Relaxed structures from a DFT study of Y on Hf's site in a stack of amorphous HfO2 between Ru(0001) electrodes

They can include metastable forms and reference structures, such as a clean host or a free molecule. Learned potentials proposed many of the starting structures, and made any amorphous part.

A periodic cell (Hf42O86Ru75Y), relaxed in r2SCAN:
204
Lattice="9.7515 0 0 0.3751 9.7442 0 0.8912 0.2495 27.3937" pbc="T T T"
Ru 9.487 0.249 0.029
Ru 7.584 2.204 0.037
Ru 5.773 4.092 0.006
Ru 8.326 4.725 0.047
Ru 9.093 7.318 0.012
Ru 1.953 8.055 0.002
Ru 2.334 0.891 0.053
Ru 0.422 2.753 0.112
Ru 3.849 0.41 2.045
Ru 6.461 1.065 2.027
Ru 4.59 3.024 2.027
Ru 2.722 4.992 1.985
Ru 5.333 5.643 2
Ru 7.957 6.263 2.032
Ru 0.844 6.906 2.025
Ru 3.478 7.562 2.005
Ru 6.104 8.217 1.992
Ru 8.709 8.854 2.05
Ru 9.09 1.706 2.119
Ru 1.967 2.367 2.136
Ru 7.225 3.651 2.113
Ru 9.853 4.328 2.109
Ru 1.599 9.51 2.06
Ru 9.459 0.182 4.209
Ru 2.356 0.832 4.194
Ru 4.977 1.495 4.176
Ru 7.588 2.13 4.207
Ru 0.461 2.802 4.207
Ru 3.097 3.493 4.185
Ru 5.708 4.13 4.163
Ru 8.353 4.76 4.202
Ru 1.251 5.414 4.192
Ru 3.846 6.042 4.183
Ru 6.467 6.702 4.181
Ru 9.103 7.351 4.201
Ru 1.973 7.988 4.199
Ru 4.605 8.643 4.178
Ru 7.217 9.287 4.18
Ru 3.831 0.389 6.328
Ru 6.47 1.048 6.327
Ru 9.092 1.699 6.348
Ru 1.968 2.347 6.277
Ru 4.594 3.039 6.313
Ru 7.188 3.652 6.313
Ru 9.848 4.322 6.335
Ru 7.976 6.235 6.328
Ru 3.474 7.553 6.323
Ru 6.082 8.202 6.331
Ru 1.582 9.502 6.343
Ru 2.727 4.964 6.376
Ru 5.351 5.616 6.37
Ru 0.842 6.91 6.359
Ru 8.716 8.853 6.368
Ru 4.995 1.566 8.324
Ru 0.535 2.793 8.327
Ru 2.354 0.837 8.41
Ru 7.503 2.15 8.369
Ru 3.106 3.377 8.367
Ru 5.704 4.079 8.376
Ru 8.362 4.618 8.384
Ru 6.525 6.726 8.424
Ru 9.057 7.308 8.408
Ru 1.993 8.025 8.373
Ru 4.554 8.607 8.384
Ru 7.162 9.348 8.398
Ru 9.477 0.146 8.485
Ru 1.233 5.427 8.452
Ru 3.86 6.043 8.508
O 1.805 2.301 10.02
O 8.83 3.514 10.317
O 7.754 7.076 10.295
O 6.7 0.254 10.358
O 1.298 5.336 10.598
O 9.348 0.209 10.788
O 3.755 5.958 10.813
Hf 8.971 5.499 11.011
Hf 2.16 7.356 10.995
Hf 5.736 6.341 11.132
Y 4.553 0.335 11.156
Hf 2.882 3.915 11.215
Hf 9.833 2.087 11.266
Hf 8.214 8.767 11.524
O 4.162 2.391 11.687
O 7.044 4.958 11.663
O 9.955 7.386 11.687
O 2.922 9.103 11.735
O 5.987 8.201 11.83
O 1.312 3.285 12.303
O 3.528 4.37 13.034
O 9.254 4.971 12.987
O 5.384 6.159 13.196
O 2.303 7.034 13.166
O 8.032 7.155 13.232
O 9.233 1.845 13.298
O 7.678 9.608 13.339
O 4.509 0.356 13.455
Hf 4.409 2.566 13.796
O 6.279 3.185 13.773
Hf 7.27 4.873 13.768
Hf 10.076 6.733 13.796
Hf 2.907 9.387 13.797
O 2.295 1.65 13.934
Hf 6.233 8.053 13.923
Hf 0.865 3.042 14.353
Hf 3.631 5.947 14.39
O 10.467 8.829 14.403
O 1.512 5.085 14.636
O 4.3 7.991 14.684
Hf 8.449 0.666 14.808
O 6.755 6.228 15.228
O 8.661 3.984 15.274
O 4.28 4.301 15.359
O 4.4 1.692 15.749
O 9.584 6.682 15.829
O 6.503 8.762 15.879
O 2.705 9.544 15.899
O 9.909 1.642 15.961
O 7.333 1.611 16.199
O 2.611 6.836 16.218
O 1.958 3.198 16.288
Hf 1.155 8.414 16.548
O 8.897 9.012 16.482
Hf 4.693 9.536 16.465
Hf 1.347 5.186 16.707
Hf 7.65 7.143 16.75
Hf 4.051 3.235 17.016
Hf 7.978 3.433 17.061
O 5.971 3.634 17.726
O 5.341 6.576 17.691
Hf 1.023 1.995 17.822
Hf 7.481 0.343 17.935
O 3.086 4.858 17.88
O 7.88 5.43 17.863
O 5.524 0.73 17.989
O 9.943 3.988 17.957
O 1.006 6.734 18.112
O 3.916 8.853 18.168
O 1.101 9.682 18.189
O 3.028 1.87 18.295
Hf 3.38 6.879 18.378
O 8.534 2.015 18.487
O 7.513 8.169 18.516
Hf 6.049 5.267 18.994
Hf 4.345 0.805 19.647
Hf 9.624 5.564 19.72
O 4.328 6.089 20.06
O 2.461 7.614 20.052
O 8.663 9.799 20.066
O 7.378 6.202 20.243
Hf 1.054 9.055 20.214
O 1.568 4.857 20.331
O 10.429 1.618 20.434
O 8.477 3.993 20.373
O 5.563 8.782 20.426
O 9.543 7.479 20.486
O 6.178 1.474 20.625
O 5.65 4.115 20.659
Hf 7.499 8.171 20.694
Hf 8.365 2.041 20.804
O 3.222 9.762 20.796
O 3.631 2.497 20.888
Hf 3.256 4.587 21.292
Hf 4.043 7.803 21.395
Hf 7.061 5.057 21.974
Hf 2.041 1.471 22.071
Hf 5.351 2.444 22.217
O 5.905 6.86 22.198
O 1.263 9.309 22.233
O 2.971 6.262 22.431
O 7.338 3.059 22.454
O 8.922 5.681 22.491
O 8.883 1.295 22.745
O 2.04 3.467 22.713
O 7.738 8.593 22.756
O 4.772 4.256 22.934
O 4.008 1.165 22.996
O 4.102 8.35 23.386
Hf 9.465 9.125 23.574
O 6.974 5.336 24.096
O 10.394 7.413 24.108
Hf 6.197 7.466 24.133
O 1.744 1.288 24.159
Hf 2.666 6.91 24.307
Hf 8.011 2.236 24.353
O 6.01 2.358 24.416
Hf 9.145 5.794 24.429
O 9.378 3.686 24.497
Hf 3.571 0.248 24.744
Hf 1.668 3.26 24.713
Hf 5.348 4.287 24.934
O 4.614 6.291 25.048
O 1.634 5.332 25.076
O 8.5 0.44 25.192
O 7.948 7.355 25.206
O 3.585 3.445 25.306
O 5.709 9.096 25.261
O 2.639 8.599 25.404
Ru 2.03 5.605 27.313
Ru 4.726 6.294 27.279
Ru 7.441 6.953 27.284
Ru 5.515 8.943 27.332
Ru 8.167 9.61 27.322
Ru 5.874 1.802 27.351
Ru 3.899 3.658 27.38

A periodic cell (Hf42O86Ru75Y), relaxed in r2SCAN:
204
Lattice="9.7515 0 0 0.3751 9.7442 0 0.8912 0.2495 27.3937" pbc="T T T"
Ru 9.461 0.21 0.026
Ru 7.558 2.162 0.032
Ru 8.298 4.685 0.034
Ru 9.065 7.277 0.006
Ru 2.311 0.856 0.054
Ru 0.395 2.715 0.102
Ru 3.822 0.371 2.045
Ru 6.434 1.022 2.018
Ru 4.561 2.982 2.022
Ru 2.696 4.949 1.979
Ru 5.304 5.598 1.991
Ru 7.93 6.217 2.023
Ru 0.817 6.863 2.018
Ru 3.449 7.521 1.999
Ru 6.076 8.171 1.989
Ru 8.682 8.81 2.043
Ru 9.063 1.664 2.115
Ru 1.939 2.326 2.13
Ru 7.198 3.61 2.103
Ru 9.826 4.285 2.1
Ru 1.572 9.469 2.059
Ru 9.432 0.139 4.201
Ru 2.331 0.788 4.194
Ru 4.944 1.452 4.173
Ru 7.563 2.088 4.197
Ru 0.432 2.758 4.206
Ru 3.076 3.441 4.191
Ru 5.678 4.078 4.156
Ru 8.325 4.705 4.201
Ru 1.222 5.365 4.184
Ru 3.814 5.991 4.178
Ru 6.437 6.653 4.174
Ru 9.078 7.302 4.191
Ru 1.944 7.94 4.192
Ru 4.572 8.595 4.161
Ru 7.19 9.24 4.169
Ru 3.799 0.344 6.34
Ru 6.448 0.997 6.282
Ru 1.94 2.299 6.272
Ru 4.567 2.984 6.329
Ru 7.16 3.599 6.31
Ru 9.824 4.272 6.341
Ru 7.952 6.179 6.314
Ru 3.442 7.501 6.313
Ru 6.05 8.147 6.305
Ru 1.556 9.454 6.333
Ru 9.055 1.661 6.361
Ru 2.699 4.905 6.38
Ru 5.323 5.557 6.368
Ru 0.814 6.854 6.351
Ru 8.695 8.793 6.35
Ru 0.528 2.747 8.323
Ru 2.314 0.784 8.403
Ru 4.984 1.446 8.356
Ru 7.467 2.051 8.379
Ru 3.086 3.311 8.384
Ru 5.676 4.07 8.386
Ru 8.331 4.534 8.405
Ru 6.479 6.643 8.383
Ru 9.022 7.27 8.399
Ru 1.943 7.981 8.369
Ru 4.527 8.535 8.382
Ru 7.137 9.26 8.36
Ru 9.44 0.115 8.469
Ru 1.21 5.386 8.452
Ru 3.838 5.988 8.5
O 6.378 0.884 9.896
O 1.784 2.336 10.042
O 7.806 7.147 10.285
O 8.784 3.573 10.412
O 1.281 5.409 10.62
O 9.159 0.315 10.78
O 3.744 6.029 10.801
Hf 8.955 5.539 10.984
Hf 2.154 7.416 10.973
Y 4.417 0.439 11.111
Hf 5.721 6.497 11.08
Hf 2.863 4.007 11.22
Hf 9.83 2.15 11.282
Hf 8.269 8.744 11.607
O 4.119 2.468 11.714
O 6.994 5.124 11.699
O 9.947 7.473 11.731
O 6.119 8.423 11.671
O 2.837 9.189 11.752
O 1.298 3.378 12.325
O 3.563 4.482 13.019
O 9.22 5.099 12.983
O 5.279 6.467 13.115
O 2.302 7.117 13.2
O 9.257 1.895 13.312
O 8.013 7.342 13.319
O 7.653 9.781 13.287
O 4.508 0.359 13.412
Hf 4.403 2.66 13.795
O 6.27 3.27 13.758
Hf 7.274 4.947 13.784
Hf 10.079 6.796 13.821
Hf 2.847 9.438 13.833
O 2.305 1.708 13.935
Hf 6.137 8.287 13.851
Hf 0.868 3.09 14.37
Hf 3.643 6.041 14.4
O 10.456 8.899 14.405
O 1.503 5.138 14.636
Hf 8.427 0.729 14.813
O 4.266 8.116 14.764
O 6.659 6.204 15.226
O 8.652 4.035 15.252
O 4.245 4.339 15.34
O 4.388 1.732 15.726
O 9.552 6.73 15.836
O 6.481 8.831 15.837
O 2.651 9.63 15.934
O 9.875 1.715 15.975
O 7.303 1.669 16.192
O 2.589 6.894 16.209
O 1.944 3.243 16.294
O 8.872 9.069 16.463
Hf 4.653 9.582 16.478
Hf 1.118 8.461 16.574
Hf 1.34 5.235 16.706
Hf 7.576 7.179 16.706
Hf 4.036 3.269 17.006
Hf 7.965 3.482 17.048
O 5.952 3.675 17.709
O 5.328 6.638 17.675
Hf 1.001 2.04 17.831
O 7.849 5.475 17.837
Hf 7.463 0.383 17.929
O 3.084 4.905 17.865
O 5.505 0.766 17.985
O 9.927 4.043 17.955
O 1.012 6.785 18.11
O 3.884 8.899 18.182
O 1.064 9.729 18.199
O 3.015 1.91 18.287
Hf 3.356 6.924 18.382
O 8.516 2.06 18.478
O 7.495 8.203 18.486
Hf 6.026 5.31 18.975
Hf 4.327 0.838 19.648
Hf 9.607 5.59 19.729
O 4.311 6.129 20.046
O 2.438 7.644 20.061
O 8.639 9.832 20.051
O 7.352 6.236 20.228
Hf 1.033 9.088 20.219
O 1.556 4.882 20.322
O 10.409 1.655 20.431
O 8.449 4.025 20.354
O 5.544 8.813 20.421
O 9.521 7.513 20.477
O 6.159 1.504 20.619
O 5.621 4.15 20.636
Hf 7.479 8.203 20.68
Hf 8.343 2.072 20.795
O 3.203 9.793 20.793
O 3.616 2.521 20.886
Hf 3.249 4.611 21.287
Hf 4.025 7.833 21.396
Hf 7.028 5.084 21.957
Hf 2.027 1.502 22.07
Hf 5.335 2.463 22.219
O 5.879 6.885 22.193
O 1.243 9.342 22.23
O 7.322 3.089 22.439
O 2.96 6.282 22.423
O 8.901 5.697 22.46
O 8.846 1.306 22.732
O 2.033 3.493 22.711
O 7.719 8.606 22.747
O 4.767 4.28 22.921
O 3.992 1.183 22.996
O 4.076 8.369 23.385
Hf 9.445 9.14 23.57
O 6.96 5.356 24.079
O 10.379 7.42 24.074
Hf 6.186 7.481 24.129
O 1.725 1.307 24.152
Hf 7.997 2.254 24.342
Hf 2.649 6.921 24.303
O 5.997 2.375 24.395
Hf 9.13 5.806 24.4
O 9.365 3.704 24.476
Hf 3.545 0.26 24.743
Hf 1.655 3.275 24.721
Hf 5.337 4.304 24.932
O 4.598 6.299 25.039
O 1.615 5.345 25.07
O 8.484 0.457 25.184
O 7.943 7.365 25.197
O 3.579 3.448 25.292
O 5.686 9.103 25.258
O 2.609 8.608 25.4
Ru 2.005 5.573 27.305
Ru 4.699 6.266 27.273
Ru 7.411 6.912 27.276
Ru 5.489 8.909 27.329
Ru 8.137 9.569 27.323
Ru 5.844 1.761 27.351
Ru 3.875 3.62 27.372
Ru 6.636 4.301 27.388
Ru 2.816 8.27 27.39

A periodic cell (Hf42O86Ru75Y), relaxed in r2SCAN:
204
Lattice="9.7515 0 0 0.3751 9.7442 0 0.8912 0.2495 27.3937" pbc="T T T"
Ru 9.485 0.298 0.021
Ru 2.327 0.942 0.027
Ru 7.587 2.26 0.018
Ru 8.325 4.777 0.036
Ru 9.092 7.367 0.006
Ru 0.419 2.803 0.101
Ru 3.851 0.462 2.024
Ru 6.46 1.118 2.011
Ru 4.588 3.074 2.007
Ru 2.721 5.043 1.971
Ru 5.337 5.699 1.981
Ru 7.957 6.316 2.02
Ru 0.843 6.959 2.016
Ru 3.481 7.617 1.988
Ru 6.105 8.271 1.976
Ru 8.71 8.908 2.036
Ru 1.603 9.566 2.046
Ru 9.09 1.756 2.106
Ru 1.97 2.419 2.127
Ru 7.229 3.706 2.108
Ru 9.852 4.382 2.099
Ru 5.71 4.192 4.139
Ru 9.462 0.237 4.199
Ru 2.358 0.893 4.185
Ru 4.981 1.546 4.163
Ru 7.592 2.181 4.186
Ru 0.471 2.847 4.195
Ru 3.099 3.544 4.167
Ru 8.355 4.817 4.185
Ru 1.256 5.466 4.179
Ru 3.847 6.099 4.154
Ru 6.464 6.762 4.16
Ru 9.102 7.406 4.185
Ru 1.976 8.046 4.185
Ru 4.608 8.703 4.167
Ru 7.216 9.348 4.166
Ru 4.616 3.085 6.246
Ru 3.835 0.445 6.334
Ru 6.474 1.107 6.339
Ru 9.093 1.759 6.34
Ru 1.977 2.423 6.295
Ru 7.193 3.706 6.283
Ru 9.849 4.369 6.311
Ru 5.35 5.672 6.347
Ru 7.978 6.297 6.315
Ru 0.836 6.962 6.344
Ru 3.479 7.608 6.3
Ru 6.084 8.265 6.325
Ru 1.575 9.555 6.331
Ru 2.725 5.022 6.353
Ru 8.702 8.908 6.354
Ru 4.979 1.655 8.345
Ru 0.55 2.829 8.34
Ru 3.179 3.438 8.32
Ru 5.735 4.16 8.335
Ru 2.298 0.904 8.378
Ru 7.551 2.226 8.351
Ru 8.361 4.702 8.355
Ru 1.206 5.455 8.43
Ru 6.517 6.782 8.417
Ru 9.085 7.354 8.38
Ru 1.984 8.07 8.354
Ru 4.549 8.636 8.376
Ru 7.14 9.41 8.404
Ru 9.453 0.174 8.46
Ru 3.842 6.104 8.482
O 1.526 2.105 10.117
O 4.104 2.596 10.282
O 8.688 3.512 10.28
O 7.594 7.07 10.339
O 6.588 0.202 10.415
O 1.197 5.297 10.582
O 9.224 0.166 10.831
O 3.669 5.916 10.752
Hf 2.074 7.326 10.948
Y 4.426 0.301 11.001
Hf 8.842 5.494 10.984
Hf 2.663 3.869 11.085
Hf 5.636 6.322 11.122
Hf 9.617 2.058 11.284
Hf 8.102 8.733 11.541
O 6.943 4.915 11.657
O 9.87 7.344 11.663
O 2.803 9.039 11.773
O 5.82 8.166 11.908
O 1.209 3.188 12.303
O 3.582 4.102 12.857
O 9.192 4.876 12.973
O 2.226 6.797 13.044
O 4.316 0.704 13.146
O 5.306 6.05 13.223
O 7.973 7.03 13.173
O 9.105 1.802 13.343
O 7.585 9.487 13.423
Hf 7.22 4.802 13.744
O 6.248 3.1 13.774
Hf 10.029 6.659 13.755
Hf 2.815 9.488 13.778
O 2.203 1.698 14.04
Hf 4.373 2.56 13.961
Hf 6.226 7.893 13.963
Hf 3.54 5.891 14.309
Hf 0.732 3.03 14.356
O 10.484 8.753 14.361
O 4.24 8.098 14.511
O 1.467 5.007 14.617
Hf 8.353 0.636 14.847
O 6.728 6.176 15.215
O 8.585 3.946 15.284
O 4.147 4.247 15.346
O 4.362 1.626 15.803
O 9.552 6.63 15.811
O 6.421 8.669 15.894
O 2.669 9.515 15.906
O 9.818 1.62 15.998
O 2.617 6.781 16.12
O 7.245 1.567 16.223
O 1.884 3.165 16.341
Hf 1.126 8.369 16.525
O 8.851 8.962 16.466
Hf 4.637 9.459 16.514
Hf 1.316 5.157 16.7
Hf 7.613 7.095 16.767
Hf 3.958 3.199 17.066
Hf 7.919 3.396 17.078
O 5.897 3.598 17.717
O 5.293 6.565 17.676
Hf 0.95 1.965 17.869
O 3.053 4.837 17.89
O 7.81 5.383 17.85
Hf 7.453 0.293 17.963
O 5.489 0.655 18.017
O 9.89 4 17.981
O 1.055 6.75 18.064
O 3.835 8.813 18.193
O 1.034 9.649 18.177
O 2.982 1.841 18.325
Hf 3.316 6.85 18.406
O 8.488 1.988 18.493
O 7.492 8.118 18.517
Hf 5.985 5.245 18.982
Hf 4.324 0.794 19.686
Hf 9.586 5.491 19.784
O 4.295 6.082 20.056
O 2.413 7.584 20.086
O 8.606 9.769 20.07
O 7.321 6.154 20.228
Hf 1.009 9.026 20.213
O 1.557 4.827 20.332
O 10.393 1.6 20.403
O 8.426 3.942 20.375
O 9.498 7.446 20.444
O 5.535 8.765 20.422
O 5.589 4.091 20.643
O 6.144 1.459 20.654
Hf 7.455 8.115 20.713
Hf 8.317 1.997 20.837
O 3.196 9.743 20.808
O 3.608 2.469 20.904
Hf 3.252 4.559 21.311
Hf 4.01 7.792 21.407
Hf 6.994 5.028 21.971
Hf 2.003 1.459 22.075
O 5.897 6.871 22.187
O 1.213 9.31 22.213
Hf 5.321 2.42 22.258
O 8.886 5.653 22.414
O 2.974 6.231 22.439
O 7.305 3.038 22.468
O 2.037 3.454 22.711
O 7.714 8.596 22.741
O 8.856 1.278 22.759
O 4.801 4.261 22.926
O 3.968 1.156 23.018
O 4.056 8.344 23.38
Hf 9.435 9.103 23.589
O 10.397 7.379 24.001
O 6.975 5.348 24.08
Hf 6.206 7.478 24.132
O 1.703 1.281 24.155
Hf 2.659 6.89 24.316
Hf 7.996 2.229 24.387
O 5.991 2.358 24.443
O 9.372 3.681 24.438
Hf 9.147 5.782 24.367
Hf 1.651 3.251 24.733
Hf 3.521 0.23 24.761
Hf 5.359 4.304 24.957
O 4.622 6.306 25.035
O 1.586 5.332 25.063
O 7.986 7.381 25.142
O 8.467 0.418 25.197
O 5.689 9.105 25.235
O 3.571 3.511 25.286
O 2.572 8.591 25.39
Ru 5.875 1.849 27.33
Ru 2.027 5.656 27.305
Ru 4.724 6.34 27.263
Ru 7.445 7.004 27.26
Ru 5.516 8.988 27.314
Ru 8.172 9.665 27.305
Ru 3.896 3.71 27.364
Ru 6.667 4.392 27.386
Ru 2.836 8.346 27.387
